Relaxed crystal structures

Ag2CuPS4 (I-4), relaxed in HSE06:
{"group": "I-4", "cell": {"a": 5.664, "c": 10.137}, "sites": [["Ag", "2a", 0, 0, 0], ["Ag", "2c", 0, 0.5, 0.25], ["Cu", "2b", 0, 0, 0.5], ["P", "2d", 0, 0.5, 0.75], ["S", "8g", 0.1924, 0.274, 0.6325]]}
